Relaxed surfaces of NiRh3Zn4 (P4/mmm)

Miller indices refer to the conventional cell with roughly a = 3.0 Å, c = 11.9 Å. A slab's termination, or an adsorbate's site, needn't be the most stable one. Unless it was free, the lattice is the bulk crystal's, which may come from another functional.

A (110) slab with O added as an adsorbate (Ni8ORh24Zn32), relaxed in RPBE with the first 32 atoms held:
65
Lattice="8.5771 0 0 0 11.9366 0 0 0 20.7728" pbc="T T F"
Zn 2.144 1.416 5.793
Zn 6.433 1.416 5.793
Zn 2.144 4.441 5.808
Zn 6.433 4.441 5.808
Zn 2.144 7.496 5.808
Zn 6.433 7.496 5.808
Zn 2.144 10.521 5.793
Zn 6.433 10.521 5.793
Rh 0 2.897 6.032
Rh 4.289 2.897 6.032
Rh 0 5.968 6.019
Rh 4.289 5.968 6.019
Rh 0 9.04 6.032
Rh 4.289 9.04 6.032
Ni 0 0 6.137
Ni 4.289 0 6.137
Ni 2.144 0 7.931
Ni 6.433 0 7.931
Rh 2.144 2.899 8.002
Rh 6.433 2.899 8.002
Rh 2.144 5.968 8.014
Rh 6.433 5.968 8.014
Rh 2.144 9.038 8.002
Rh 6.433 9.038 8.002
Zn 0 4.441 8.125
Zn 4.289 4.441 8.125
Zn 0 7.496 8.125
Zn 4.289 7.496 8.125
Zn 0 1.407 8.165
Zn 4.289 1.407 8.165
Zn 0 10.529 8.165
Zn 4.289 10.529 8.165
Zn 2.151 1.392 10.101
Zn 6.428 1.422 10.133
Zn 2.134 4.446 10.144
Zn 6.443 4.44 10.119
Zn 2.148 7.497 10.144
Zn 6.429 7.494 10.138
Zn 2.133 10.542 10.13
Zn 6.434 10.525 10.083
Rh 4.292 5.967 10.248
Rh 8.576 5.977 10.247
Rh 0.028 2.872 10.318
Rh 4.263 2.912 10.283
Rh 0.004 9.03 10.259
Rh 4.286 9.037 10.264
Ni 4.274 11.93 10.332
Ni 8.568 0.016 10.358
Ni 6.451 11.863 12.12
Ni 2.221 0.044 12.243
Rh 6.438 3.008 12.243
Rh 2.162 5.968 12.246
Rh 6.444 5.95 12.235
Rh 2.167 9.026 12.242
Rh 6.443 9.037 12.219
Rh 2.197 2.874 12.315
Zn 0.034 4.484 12.445
Zn 4.469 1.411 12.456
Zn 4.285 4.473 12.47
Zn 0.001 7.494 12.464
Zn 4.317 7.489 12.466
Zn 0.015 10.479 12.457
Zn 4.311 10.502 12.476
Zn 8.393 1.402 12.599
O 1.629 1.324 13.446

A (110) slab with O added as an adsorbate (Ni8ORh24Zn32), relaxed in RPBE with the first 32 atoms held:
65
Lattice="8.5771 0 0 0 11.9366 0 0 0 20.7728" pbc="T T F"
Zn 2.144 1.416 5.793
Zn 6.433 1.416 5.793
Zn 2.144 4.441 5.808
Zn 6.433 4.441 5.808
Zn 2.144 7.496 5.808
Zn 6.433 7.496 5.808
Zn 2.144 10.521 5.793
Zn 6.433 10.521 5.793
Rh 0 2.897 6.032
Rh 4.289 2.897 6.032
Rh 0 5.968 6.019
Rh 4.289 5.968 6.019
Rh 0 9.04 6.032
Rh 4.289 9.04 6.032
Ni 0 0 6.137
Ni 4.289 0 6.137
Ni 2.144 0 7.931
Ni 6.433 0 7.931
Rh 2.144 2.899 8.002
Rh 6.433 2.899 8.002
Rh 2.144 5.968 8.014
Rh 6.433 5.968 8.014
Rh 2.144 9.038 8.002
Rh 6.433 9.038 8.002
Zn 0 4.441 8.125
Zn 4.289 4.441 8.125
Zn 0 7.496 8.125
Zn 4.289 7.496 8.125
Zn 0 1.407 8.165
Zn 4.289 1.407 8.165
Zn 0 10.529 8.165
Zn 4.289 10.529 8.165
Zn 2.162 1.402 10.106
Zn 6.437 1.398 10.078
Zn 2.142 4.438 10.129
Zn 6.435 7.499 10.117
Zn 2.152 10.531 10.102
Zn 6.447 10.53 10.106
Zn 6.438 4.44 10.175
Zn 2.158 7.499 10.152
Rh 0.032 2.882 10.28
Rh 4.278 2.904 10.299
Rh 0.028 5.976 10.27
Rh 4.276 5.957 10.289
Rh 0.006 9.042 10.264
Rh 4.302 9.047 10.259
Ni 0.011 11.933 10.333
Ni 4.305 11.925 10.322
Ni 6.444 0.014 12.127
Ni 2.145 11.934 12.133
Rh 6.457 2.791 12.227
Rh 6.462 6.074 12.243
Rh 6.443 9.014 12.224
Rh 2.153 9.052 12.237
Rh 2.123 2.947 12.326
Rh 2.12 5.897 12.338
Zn 8.431 4.436 12.443
Zn 4.27 7.527 12.445
Zn 0.034 1.387 12.486
Zn 4.272 1.376 12.458
Zn 4.501 4.442 12.54
Zn 0.043 7.521 12.468
Zn 4.314 10.517 12.477
Zn 8.566 10.513 12.485
O 2.707 4.42 13.521

A (110) slab with O added as an adsorbate (Ni8ORh24Zn32), relaxed in RPBE with the first 32 atoms held:
65
Lattice="8.5771 0 0 0 11.9366 0 0 0 20.7728" pbc="T T F"
Zn 2.144 1.416 5.793
Zn 6.433 1.416 5.793
Zn 2.144 4.441 5.808
Zn 6.433 4.441 5.808
Zn 2.144 7.496 5.808
Zn 6.433 7.496 5.808
Zn 2.144 10.521 5.793
Zn 6.433 10.521 5.793
Rh 0 2.897 6.032
Rh 4.289 2.897 6.032
Rh 0 5.968 6.019
Rh 4.289 5.968 6.019
Rh 0 9.04 6.032
Rh 4.289 9.04 6.032
Ni 0 0 6.137
Ni 4.289 0 6.137
Ni 2.144 0 7.931
Ni 6.433 0 7.931
Rh 2.144 2.899 8.002
Rh 6.433 2.899 8.002
Rh 2.144 5.968 8.014
Rh 6.433 5.968 8.014
Rh 2.144 9.038 8.002
Rh 6.433 9.038 8.002
Zn 0 4.441 8.125
Zn 4.289 4.441 8.125
Zn 0 7.496 8.125
Zn 4.289 7.496 8.125
Zn 0 1.407 8.165
Zn 4.289 1.407 8.165
Zn 0 10.529 8.165
Zn 4.289 10.529 8.165
Zn 2.143 1.386 10.132
Zn 6.43 1.415 10.104
Zn 2.138 4.447 10.131
Zn 6.439 4.437 10.133
Zn 2.138 7.49 10.131
Zn 6.439 7.499 10.133
Zn 6.43 10.522 10.104
Zn 2.143 10.55 10.132
Rh 4.295 5.968 10.249
Ni 8.554 0 10.318
Rh 0.012 2.876 10.301
Rh 4.277 2.907 10.263
Rh 8.574 5.968 10.256
Rh 4.277 9.03 10.263
Rh 0.012 9.06 10.301
Ni 4.27 0 10.368
Ni 6.372 0 12.107
Rh 6.436 2.923 12.225
Rh 2.187 2.963 12.226
Rh 2.151 5.968 12.247
Rh 6.456 5.968 12.238
Rh 2.187 8.974 12.226
Rh 6.436 9.013 12.225
Ni 2.27 0 12.253
Zn 4.325 1.458 12.482
Zn 0.006 4.45 12.474
Zn 4.317 4.471 12.466
Zn 0.006 7.487 12.474
Zn 4.317 7.466 12.466
Zn 4.325 10.479 12.482
Zn 8.535 1.483 12.588
Zn 8.535 10.453 12.588
O 0.891 0 13.49

A (104) slab with O added as an adsorbate (Ni8ORh24Zn32), relaxed in RPBE with the first 32 atoms held:
65
Lattice="6.0649 0 0 0 17.0181 0 0 0 20.8496" pbc="T T F"
Zn 1.516 4.184 5.827
Zn 4.549 4.184 5.827
Zn 1.516 8.504 5.858
Zn 4.549 8.504 5.858
Zn 1.516 12.779 5.913
Zn 4.549 12.779 5.913
Zn 1.516 16.876 5.863
Zn 4.549 16.876 5.863
Rh 0 2.019 6.063
Rh 3.032 2.019 6.063
Rh 0 6.34 6.06
Rh 3.032 6.34 6.06
Rh 0 10.68 6.146
Rh 3.032 10.68 6.146
Ni 0 14.788 6.222
Ni 3.032 14.788 6.222
Rh 0 4.173 8.029
Rh 3.032 4.173 8.029
Ni 0 12.699 8.032
Ni 3.032 12.699 8.032
Rh 0 16.878 8.025
Rh 3.032 16.878 8.025
Rh 0 8.495 8.059
Rh 3.032 8.495 8.059
Zn 1.516 2.022 8.174
Zn 4.549 2.022 8.174
Zn 1.516 6.331 8.167
Zn 4.549 6.331 8.167
Zn 1.516 10.629 8.238
Zn 4.549 10.629 8.238
Zn 1.516 14.743 8.192
Zn 4.549 14.743 8.192
Zn 1.516 12.608 10.091
Zn 4.549 12.595 10.117
Zn 1.516 4.182 10.165
Zn 4.549 4.175 10.186
Zn 1.516 8.473 10.181
Zn 4.549 8.498 10.152
Zn 1.516 16.892 10.185
Zn 4.549 16.895 10.172
Rh 0.001 2.021 10.314
Rh 3.031 2.021 10.314
Rh 3.035 6.347 10.334
Rh 6.063 6.347 10.334
Ni 0.03 10.527 10.326
Ni 3.003 10.527 10.326
Rh 3.035 14.741 10.284
Rh 6.063 14.741 10.284
Ni 3.209 8.394 12.226
Ni 5.888 8.394 12.226
Rh 0.035 12.561 12.193
Rh 2.997 12.561 12.193
Rh 0.034 4.136 12.283
Rh 2.998 4.136 12.283
Rh 3.052 16.873 12.286
Rh 6.045 16.873 12.286
Zn 4.549 10.533 12.412
Zn 1.516 1.97 12.531
Zn 4.549 2.017 12.522
Zn 4.549 6.205 12.491
Zn 1.516 6.294 12.526
Zn 1.516 10.438 12.488
Zn 1.516 14.741 12.491
Zn 4.549 14.691 12.487
O 1.516 8.356 13.114

A (104) slab with O added as an adsorbate (Ni8ORh24Zn32), relaxed in RPBE with the first 32 atoms held:
65
Lattice="6.0649 0 0 0 17.0181 0 0 0 20.8496" pbc="T T F"
Zn 1.516 4.184 5.827
Zn 4.549 4.184 5.827
Zn 1.516 8.504 5.858
Zn 4.549 8.504 5.858
Zn 1.516 12.779 5.913
Zn 4.549 12.779 5.913
Zn 1.516 16.876 5.863
Zn 4.549 16.876 5.863
Rh 0 2.019 6.063
Rh 3.032 2.019 6.063
Rh 0 6.34 6.06
Rh 3.032 6.34 6.06
Rh 0 10.68 6.146
Rh 3.032 10.68 6.146
Ni 0 14.788 6.222
Ni 3.032 14.788 6.222
Rh 0 4.173 8.029
Rh 3.032 4.173 8.029
Ni 0 12.699 8.032
Ni 3.032 12.699 8.032
Rh 0 16.878 8.025
Rh 3.032 16.878 8.025
Rh 0 8.495 8.059
Rh 3.032 8.495 8.059
Zn 1.516 2.022 8.174
Zn 4.549 2.022 8.174
Zn 1.516 6.331 8.167
Zn 4.549 6.331 8.167
Zn 1.516 10.629 8.238
Zn 4.549 10.629 8.238
Zn 1.516 14.743 8.192
Zn 4.549 14.743 8.192
Zn 1.544 12.6 10.094
Zn 4.521 12.6 10.094
Zn 1.522 4.192 10.171
Zn 4.543 4.192 10.171
Zn 1.479 8.503 10.179
Zn 4.586 8.503 10.179
Zn 1.504 16.904 10.177
Zn 4.561 16.904 10.177
Rh 0 2.048 10.316
Rh 3.032 2.032 10.318
Rh 0 6.351 10.333
Rh 3.032 6.364 10.306
Ni 0 10.578 10.298
Rh 0 14.723 10.291
Rh 3.032 14.763 10.288
Ni 3.032 10.508 10.409
Ni 3.032 8.383 12.082
Ni 0 8.329 12.245
Rh 0 12.646 12.152
Rh 3.032 12.591 12.197
Rh 0 4.165 12.276
Rh 3.032 4.157 12.283
Rh 0 16.892 12.293
Rh 3.032 16.911 12.275
Zn 1.509 2.019 12.531
Zn 4.556 2.019 12.531
Zn 1.532 6.3 12.47
Zn 4.532 6.3 12.47
Zn 1.532 14.754 12.502
Zn 4.533 14.754 12.502
Zn 1.575 10.5 12.561
Zn 4.49 10.5 12.561
O 0 9.741 13.466
